Relaxed structures: Fm-3m Rh2P(111) on Pnma PdSi(111)

7 cells of Rh2P(111) on 2 of PdSi(111), with [1-21] along [1-10]; the film is strained by +0.3% and −3.0% in the plane and +2.0% along its normal. The learned potential PET-MAD placed the film on the substrate, for up to three pairs of terminations. DFT then relaxed up to 6 Å on each side of the interface, with the rest of the substrate held and the rest of the film rigid, and the same atoms of each slab alone.

The interface (28 P, 40 Pd, 56 Rh and 40 Si atoms), relaxed in r2SCAN+rVV10:
164
Lattice="6.5564 0 0 3.007 13.6065 0 0 0 38.4" pbc="T T F"
Pd 3.446 0.49 6.888
Pd 1.671 7.293 6.888
Si 5.744 1.084 7.272
Si 3.969 7.887 7.272
Si 1.625 5.044 7.517
Si 6.407 11.847 7.517
Pd 5.692 6.141 7.62
Pd 3.917 12.944 7.62
Si 3.985 4.408 7.65
Si 8.766 11.211 7.65
Pd 6.48 3.381 7.849
Pd 4.705 10.184 7.849
Si 1.674 1.706 7.97
Si 6.456 8.51 7.97
Pd 4.104 2.253 8.88
Pd 2.329 9.056 8.88
Pd 3.266 6.35 9.205
Pd 8.047 13.153 9.205
Si 0.874 0.01 9.875
Si 5.655 6.813 9.875
Pd 7.399 5.051 10.087
Pd 5.624 11.855 10.087
Si 3.252 4.153 10.187
Si 8.033 10.957 10.187
Si 5.837 3.221 10.251
Si 4.062 10.024 10.251
Pd 1.685 2.309 10.444
Pd 6.467 9.112 10.444
Si 3.406 0.571 10.633
Si 1.631 7.374 10.633
Pd 5.848 1.068 11.438
Pd 4.073 7.871 11.438
Pd 4.976 5.14 11.688
Pd 3.201 11.943 11.688
Si 7.391 5.597 12.473
Si 5.616 12.4 12.473
Pd 2.581 3.873 12.688
Pd 7.363 10.677 12.688
Si 5 2.979 12.844
Si 3.225 9.782 12.844
Si 1.014 2.01 12.862
Si 5.796 8.814 12.862
Pd 3.433 1.116 13.018
Pd 8.215 7.919 13.018
Si 3.405 6.196 13.233
Si 8.187 12.999 13.233
Pd 5.819 6.628 14.024
Pd 4.034 13.47 14.006
Pd 6.75 3.92 14.311
Pd 4.941 10.724 14.283
Si 2.601 4.387 15.102
Si 7.421 11.222 15.09
Pd 4.35 2.679 15.295
Si 4.945 8.531 15.368
Pd 2.566 9.444 15.362
Si 2.758 0.834 15.472
Si 6.765 1.78 15.524
Si 7.541 7.576 15.529
Pd 3.394 6.679 15.607
Pd 8.2 13.563 15.642
Si 3.368 11.81 15.831
Si 5.211 4.975 15.874
Pd 5.771 12.254 16.566
Pd 7.65 5.44 16.665
Pd 6.653 9.518 16.754
Pd 1.966 2.724 16.897
Pd 4.239 8.312 17.73
Si 4.422 3.175 17.758
Si 2.432 9.952 17.901
Pd 6.189 1.567 17.993
Si 2.068 0.584 18.096
Pd 3.301 12.395 18.138
Si 7.427 13.544 18.141
Pd 5.184 5.553 18.161
Si 2.911 6.398 18.16
Si 4.925 10.606 18.244
Si 7.029 3.89 18.603
Si 6.539 7.935 18.555
Pd 7.212 11.238 18.823
Pd 2.812 4.118 19.179
Rh 7.617 6.176 19.493
Rh 8.24 9.071 20.122
Rh 5.249 3.356 20.162
Rh 1.83 1.489 20.259
Rh 5.007 7.321 20.317
Rh 8.234 13.254 20.344
Rh 4.896 11.216 20.438
P 4.025 1.515 21.174
P 4.054 5.328 21.173
P 3.83 9.202 21.152
P 7.102 11.27 21.2
P 3.818 13.164 21.197
P 7.284 3.366 21.305
P 7.104 7.414 21.357
Rh 2.925 3.457 21.887
Rh 6.231 5.337 21.9
Rh 2.758 7.175 21.876
Rh 2.684 11.135 21.913
Rh 6.217 1.496 22.006
Rh 6.055 9.301 21.967
Rh 6 13.211 21.96
Rh 3.822 9.233 23.538
Rh 3.999 1.533 23.593
Rh 7.275 3.455 23.615
Rh 3.966 5.371 23.56
Rh 7.157 7.326 23.619
Rh 7.067 11.24 23.578
Rh 3.76 13.133 23.553
P 6.184 1.494 24.412
P 2.895 3.449 24.405
P 6.12 5.389 24.425
P 2.8 7.318 24.376
P 6.008 9.296 24.406
P 2.695 11.208 24.371
P 5.944 13.172 24.395
Rh 1.807 1.494 25.205
Rh 5.064 3.454 25.217
Rh 1.758 5.401 25.21
Rh 4.961 7.343 25.206
Rh 8.205 9.287 25.199
Rh 4.871 11.214 25.199
Rh 8.132 13.171 25.203
Rh 6.153 1.526 26.815
Rh 2.836 3.47 26.815
Rh 6.076 5.414 26.815
Rh 2.759 7.357 26.815
Rh 5.998 9.301 26.815
Rh 2.681 11.245 26.815
Rh 5.921 13.189 26.815
P 1.778 1.532 27.619
P 5.018 3.476 27.619
P 1.7 5.42 27.619
P 4.94 7.364 27.619
P 8.18 9.307 27.619
P 4.862 11.251 27.619
P 8.102 13.195 27.619
Rh 3.962 1.533 28.43
Rh 7.201 3.477 28.43
Rh 3.884 5.42 28.43
Rh 7.124 7.364 28.43
Rh 3.807 9.308 28.43
Rh 7.046 11.252 28.43
Rh 3.729 13.195 28.43
Rh 1.744 1.556 30.01
Rh 4.984 3.5 30.01
Rh 1.667 5.444 30.01
Rh 4.906 7.387 30.01
Rh 8.146 9.331 30.01
Rh 4.829 11.275 30.01
Rh 8.068 13.219 30.01
P 3.925 1.56 30.839
P 7.164 3.504 30.839
P 3.847 5.448 30.839
P 7.087 7.391 30.839
P 3.77 9.335 30.839
P 7.009 11.279 30.839
P 3.692 13.223 30.839
Rh 6.107 1.564 31.596
Rh 2.79 3.507 31.596
Rh 6.029 5.451 31.596
Rh 2.712 7.395 31.596
Rh 5.952 9.339 31.596
Rh 2.635 11.283 31.596
Rh 5.874 13.226 31.596

The strained slab of Fm-3m Rh2P(111) alone (28 P and 56 Rh atoms), relaxed in r2SCAN+rVV10:
84
Lattice="6.5564 0 0 3.007 13.6065 0 0 0 25.6" pbc="T T F"
Rh 1.826 1.484 7.195
Rh 5.065 3.428 7.195
Rh 1.748 5.371 7.195
Rh 4.988 7.315 7.195
Rh 8.227 9.259 7.195
Rh 4.91 11.203 7.195
Rh 8.15 13.147 7.195
P 4.008 1.489 7.957
P 7.247 3.433 7.957
P 3.93 5.376 7.957
P 7.169 7.32 7.957
P 3.852 9.264 7.957
P 7.092 11.208 7.957
P 3.775 13.151 7.957
Rh 6.189 1.491 8.774
Rh 2.872 3.435 8.774
Rh 6.111 5.379 8.774
Rh 2.794 7.323 8.774
Rh 6.034 9.267 8.774
Rh 2.717 11.21 8.774
Rh 5.956 13.154 8.774
Rh 3.972 1.514 10.367
Rh 7.212 3.457 10.367
Rh 3.895 5.401 10.367
Rh 7.134 7.345 10.367
Rh 3.817 9.289 10.367
Rh 7.057 11.232 10.367
Rh 3.74 13.176 10.367
P 6.154 1.518 11.183
P 2.837 3.462 11.183
P 6.076 5.406 11.183
P 2.759 7.35 11.183
P 5.999 9.293 11.183
P 2.682 11.237 11.183
P 5.921 13.181 11.183
Rh 1.779 1.522 11.99
Rh 5.019 3.466 11.99
Rh 1.702 5.409 11.99
Rh 4.941 7.353 11.99
Rh 8.181 9.297 11.99
Rh 4.864 11.241 11.99
Rh 8.103 13.184 11.99
Rh 6.122 1.544 13.597
Rh 2.805 3.487 13.597
Rh 6.045 5.431 13.597
Rh 2.728 7.375 13.597
Rh 5.967 9.319 13.597
Rh 2.65 11.262 13.597
Rh 5.89 13.206 13.597
P 1.747 1.55 14.401
P 4.986 3.494 14.401
P 1.669 5.437 14.401
P 4.909 7.381 14.401
P 8.148 9.325 14.401
P 4.831 11.269 14.401
P 8.071 13.212 14.401
Rh 3.931 1.55 15.211
Rh 7.17 3.494 15.211
Rh 3.853 5.438 15.211
Rh 7.093 7.382 15.211
Rh 3.776 9.325 15.211
Rh 7.015 11.269 15.211
Rh 3.698 13.213 15.211
Rh 1.713 1.574 16.792
Rh 4.952 3.517 16.792
Rh 1.635 5.461 16.792
Rh 4.875 7.405 16.792
Rh 8.114 9.349 16.792
Rh 4.798 11.293 16.792
Rh 8.037 13.236 16.792
P 3.894 1.577 17.62
P 7.133 3.521 17.62
P 3.816 5.465 17.62
P 7.055 7.409 17.62
P 3.739 9.353 17.62
P 6.978 11.296 17.62
P 3.661 13.24 17.62
Rh 6.076 1.581 18.377
Rh 2.759 3.525 18.377
Rh 5.998 5.469 18.377
Rh 2.681 7.412 18.377
Rh 5.921 9.356 18.377
Rh 2.604 11.3 18.377
Rh 5.843 13.244 18.377

The interface (28 P, 40 Pd, 56 Rh and 40 Si atoms), relaxed in r2SCAN+rVV10:
164
Lattice="6.5564 0 0 3.007 13.6065 0 0 0 38.4" pbc="T T F"
Pd 2.421 3.44 6.745
Pd 7.203 10.243 6.745
Pd 3.433 0.661 7.044
Pd 1.658 7.464 7.044
Si 5.712 1.195 7.504
Si 3.937 7.998 7.504
Si 1.464 5.291 7.824
Si 6.245 12.094 7.824
Pd 5.691 6.219 7.871
Pd 3.916 13.022 7.871
Si 4.134 4.405 7.957
Si 8.915 11.208 7.957
Si 1.631 1.758 8.202
Pd 6.433 3.47 8.171
Si 6.413 8.561 8.202
Pd 4.658 10.273 8.171
Pd 4.136 2.243 9.211
Pd 2.361 9.046 9.211
Pd 3.231 6.341 9.366
Pd 8.013 13.144 9.366
Si 0.857 0.019 10.153
Si 5.638 6.822 10.153
Pd 7.397 5.086 10.361
Pd 5.622 11.889 10.361
Si 3.248 4.185 10.466
Si 8.03 10.988 10.466
Si 5.836 3.244 10.557
Si 4.061 10.047 10.557
Pd 1.668 2.331 10.662
Pd 6.45 9.134 10.662
Si 3.401 0.584 10.893
Si 8.182 7.387 10.893
Pd 5.835 1.065 11.685
Pd 4.061 7.868 11.685
Pd 4.972 5.151 11.951
Pd 3.197 11.954 11.951
Si 7.391 5.597 12.742
Si 5.616 12.4 12.742
Pd 2.581 3.873 12.958
Pd 7.363 10.677 12.958
Si 1.014 2.01 13.132
Si 5 2.979 13.114
Si 5.796 8.814 13.132
Si 3.225 9.782 13.114
Pd 3.433 1.116 13.287
Pd 8.215 7.919 13.287
Si 3.405 6.196 13.503
Si 8.187 12.999 13.503
Pd 5.823 6.659 14.277
Pd 4.047 13.439 14.298
Pd 6.752 3.95 14.586
Pd 4.943 10.703 14.573
Si 7.393 11.178 15.346
Si 2.61 4.394 15.413
Pd 4.384 2.684 15.569
Si 2.771 0.859 15.71
Si 6.78 1.769 15.727
Pd 2.61 9.442 15.679
Si 7.527 7.606 15.786
Si 4.961 8.542 15.754
Pd 3.377 6.732 15.854
Pd 8.19 13.488 15.889
Si 5.179 5.018 16.116
Si 3.343 11.735 16.152
Pd 5.731 12.309 16.824
Pd 6.672 9.568 17.047
Pd 7.715 5.507 17.08
Pd 2.035 2.734 17.195
Pd 6.085 1.516 18.068
Si 4.312 3.234 18.085
Pd 4.29 8.302 18.151
Si 2.53 10.011 18.214
Si 1.857 0.54 18.332
Si 7.442 13.271 18.328
Si 2.991 6.318 18.391
Si 6.704 7.506 18.447
Pd 3.143 12.386 18.41
Pd 5.298 5.489 18.455
Si 6.917 3.685 18.61
Si 5.705 10.959 18.891
Rh 3.616 1.504 19.559
Rh 7.345 9.458 19.685
Rh 3.866 10.373 20.268
Rh 7.071 12.31 20.445
Rh 0.864 0.691 20.485
Rh 3.886 6.623 20.497
Rh 7.202 4.62 20.625
P 5.176 0.69 21.352
P 1.743 2.655 21.356
P 5.119 4.832 21.432
P 1.838 6.435 21.449
P 4.808 8.549 21.409
P 4.937 12.382 21.386
P 8.245 10.522 21.509
Rh 6.061 2.652 22.073
Rh 2.951 4.511 22.072
Rh 6.201 6.795 22.068
Rh 2.611 8.519 22.074
Rh 6.007 10.382 22.104
Rh 2.75 12.39 22.108
Rh 3 0.748 22.153
Rh 1.811 2.663 23.723
Rh 5.112 4.647 23.74
Rh 5.185 0.7 23.764
Rh 1.779 6.524 23.775
Rh 4.935 8.505 23.761
Rh 8.224 10.455 23.794
Rh 4.931 12.377 23.752
P 2.984 0.713 24.564
P 6.208 2.662 24.555
P 2.908 4.588 24.565
P 6.136 6.565 24.569
P 2.792 8.486 24.596
P 6.03 10.442 24.574
P 2.751 12.392 24.602
Rh 0.808 0.722 25.385
Rh 4.028 2.66 25.357
Rh 7.276 4.592 25.384
Rh 3.958 6.537 25.389
Rh 7.17 8.489 25.373
Rh 3.866 10.44 25.392
Rh 7.11 12.381 25.393
Rh 3.002 0.696 26.992
Rh 6.242 2.64 26.992
Rh 2.925 4.584 26.992
Rh 6.164 6.528 26.992
Rh 2.847 8.472 26.992
Rh 6.087 10.415 26.992
Rh 2.77 12.359 26.992
P 0.821 0.69 27.796
P 4.061 2.634 27.796
P 7.3 4.578 27.796
P 3.983 6.521 27.796
P 7.223 8.465 27.796
P 3.906 10.409 27.796
P 7.145 12.353 27.796
Rh 5.194 0.69 28.607
Rh 1.877 2.633 28.607
Rh 5.116 4.577 28.607
Rh 1.799 6.521 28.607
Rh 5.039 8.465 28.607
Rh 8.278 10.409 28.607
Rh 4.961 12.352 28.607
Rh 0.855 0.666 30.187
Rh 4.094 2.61 30.187
Rh 7.334 4.554 30.187
Rh 4.017 6.498 30.187
Rh 7.256 8.441 30.187
Rh 3.939 10.385 30.187
Rh 7.179 12.329 30.187
P 5.231 0.662 31.016
P 1.914 2.606 31.016
P 5.153 4.55 31.016
P 1.836 6.494 31.016
P 5.076 8.438 31.016
P 8.315 10.381 31.016
P 4.998 12.325 31.016
Rh 3.049 0.659 31.772
Rh 6.288 2.602 31.772
Rh 2.971 4.546 31.772
Rh 6.211 6.49 31.772
Rh 2.894 8.434 31.772
Rh 6.133 10.378 31.772
Rh 2.816 12.321 31.772

The interface (28 P, 40 Pd, 56 Rh and 40 Si atoms), relaxed in r2SCAN+rVV10:
164
Lattice="6.5564 0 0 3.007 13.6065 0 0 0 38.4" pbc="T T F"
Si 4.129 2.334 6.975
Si 2.355 9.137 6.975
Pd 5.799 0.563 7.21
Si 2.203 5.691 7.172
Si 6.369 6.335 7.187
Pd 4.025 7.367 7.21
Si 6.984 12.494 7.172
Si 4.594 13.138 7.187
Pd 4.732 4.612 7.466
Pd 2.957 11.416 7.466
Si 6.537 2.949 7.577
Si 4.762 9.753 7.577
Pd 2.277 3.467 8.277
Pd 7.059 10.27 8.277
Pd 3.245 0.793 8.751
Pd 8.026 7.596 8.751
Si 5.672 1.265 9.458
Si 3.897 8.068 9.458
Si 1.5 5.376 9.72
Pd 5.624 6.286 9.688
Si 6.282 12.179 9.72
Pd 3.849 13.089 9.688
Si 4.023 4.442 9.797
Si 8.805 11.246 9.797
Pd 6.487 3.557 10.064
Pd 4.713 10.361 10.064
Si 1.644 1.83 10.178
Si 6.426 8.633 10.178
Pd 4.074 2.304 11.02
Pd 2.3 9.108 11.02
Pd 3.194 6.381 11.25
Pd 7.976 13.184 11.25
Si 0.834 0.041 12.045
Si 5.616 6.844 12.045
Pd 7.363 5.121 12.261
Pd 5.588 11.924 12.261
Si 5.796 3.258 12.434
Si 3.225 4.226 12.417
Si 4.021 10.061 12.434
Si 8.007 11.03 12.417
Pd 1.658 2.364 12.59
Pd 6.44 9.167 12.59
Si 3.405 0.64 12.806
Si 8.187 7.444 12.806
Pd 5.824 1.086 13.597
Pd 4.049 7.89 13.597
Pd 4.972 5.173 13.893
Pd 3.211 11.97 13.857
Si 7.394 5.628 14.695
Si 5.591 12.426 14.679
Pd 7.377 10.701 14.815
Pd 2.581 3.893 14.895
Si 4.961 2.988 15.008
Si 3.236 9.8 15.037
Si 1.008 2.004 15.096
Si 5.816 8.81 15.061
Pd 3.409 1.105 15.211
Pd 8.239 7.949 15.218
Si 8.239 13.046 15.393
Si 3.448 6.236 15.476
Pd 5.885 6.717 16.309
Pd 4.05 13.454 16.299
Pd 6.667 3.939 16.431
Pd 5.007 10.696 16.371
Si 7.573 11.288 17.16
Si 2.537 4.532 17.336
Pd 4.228 2.75 17.412
Pd 2.802 9.567 17.498
Si 6.482 1.788 17.613
Si 7.705 7.756 17.702
Pd 8.086 13.581 17.735
Pd 3.461 6.817 17.826
Si 2.754 0.811 17.886
Si 5.046 8.672 17.869
Si 5.032 4.954 18.156
Si 3.419 11.789 18.318
Pd 5.783 12.17 18.525
Pd 7.319 5.633 18.565
Pd 1.673 2.703 18.69
Pd 6.991 9.734 18.783
Rh 5.487 2.106 19.935
Rh 1.896 7.891 20.077
Rh 4.73 10.062 20.055
Rh 8.293 12.013 20.082
Rh 1.974 0.443 20.248
Rh 5.053 6.12 20.208
Rh 1.928 4.383 20.574
P 4.177 0.38 20.978
P 0.894 2.333 21.128
P 7.247 6.236 21.127
P 3.946 8.154 21.115
P 7.13 10.156 21.123
P 3.816 12.037 21.103
P 4.062 4.337 21.217
Rh 6.027 12.034 21.746
Rh 3.157 2.319 21.834
Rh 6.153 8.209 21.758
Rh 2.725 10.059 21.835
Rh 6.31 0.349 21.863
Rh 6.189 4.194 21.881
Rh 2.965 6.293 22.016
Rh 4.093 0.355 23.453
Rh 0.833 2.322 23.466
Rh 4.022 4.28 23.548
Rh 7.209 6.241 23.468
Rh 3.976 8.249 23.507
Rh 7.129 10.133 23.489
Rh 3.856 12.032 23.468
P 6.279 0.383 24.288
P 2.991 2.315 24.302
P 6.205 4.281 24.316
P 2.874 6.259 24.339
P 6.118 8.196 24.314
P 2.787 10.128 24.304
P 6.036 12.067 24.293
Rh 1.902 0.393 25.107
Rh 5.165 2.324 25.098
Rh 1.814 4.3 25.116
Rh 5.057 6.256 25.125
Rh 8.298 8.188 25.102
Rh 4.981 10.153 25.142
Rh 8.224 12.066 25.114
Rh 6.246 0.427 26.725
Rh 2.929 2.371 26.725
Rh 6.168 4.315 26.725
Rh 2.851 6.258 26.725
Rh 6.091 8.202 26.725
Rh 2.774 10.146 26.725
Rh 6.013 12.09 26.725
P 1.87 0.433 27.528
P 5.11 2.377 27.528
P 1.793 4.321 27.528
P 5.032 6.264 27.528
P 8.272 8.208 27.528
P 4.955 10.152 27.528
P 8.194 12.096 27.528
Rh 4.054 0.434 28.339
Rh 0.737 2.378 28.339
Rh 3.977 4.321 28.339
Rh 7.216 6.265 28.339
Rh 3.899 8.209 28.339
Rh 7.139 10.153 28.339
Rh 3.822 12.097 28.339
Rh 1.837 0.457 29.919
Rh 5.076 2.401 29.919
Rh 1.759 4.345 29.919
Rh 4.999 6.288 29.919
Rh 8.238 8.232 29.919
Rh 4.921 10.176 29.919
Rh 8.161 12.12 29.919
P 4.017 0.461 30.748
P 0.7 2.405 30.748
P 3.94 4.349 30.748
P 7.179 6.292 30.748
P 3.862 8.236 30.748
P 7.102 10.18 30.748
P 3.785 12.124 30.748
Rh 6.199 0.465 31.505
Rh 2.882 2.409 31.505
Rh 6.122 4.352 31.505
Rh 2.805 6.296 31.505
Rh 6.044 8.24 31.505
Rh 2.727 10.184 31.505
Rh 5.967 12.127 31.505
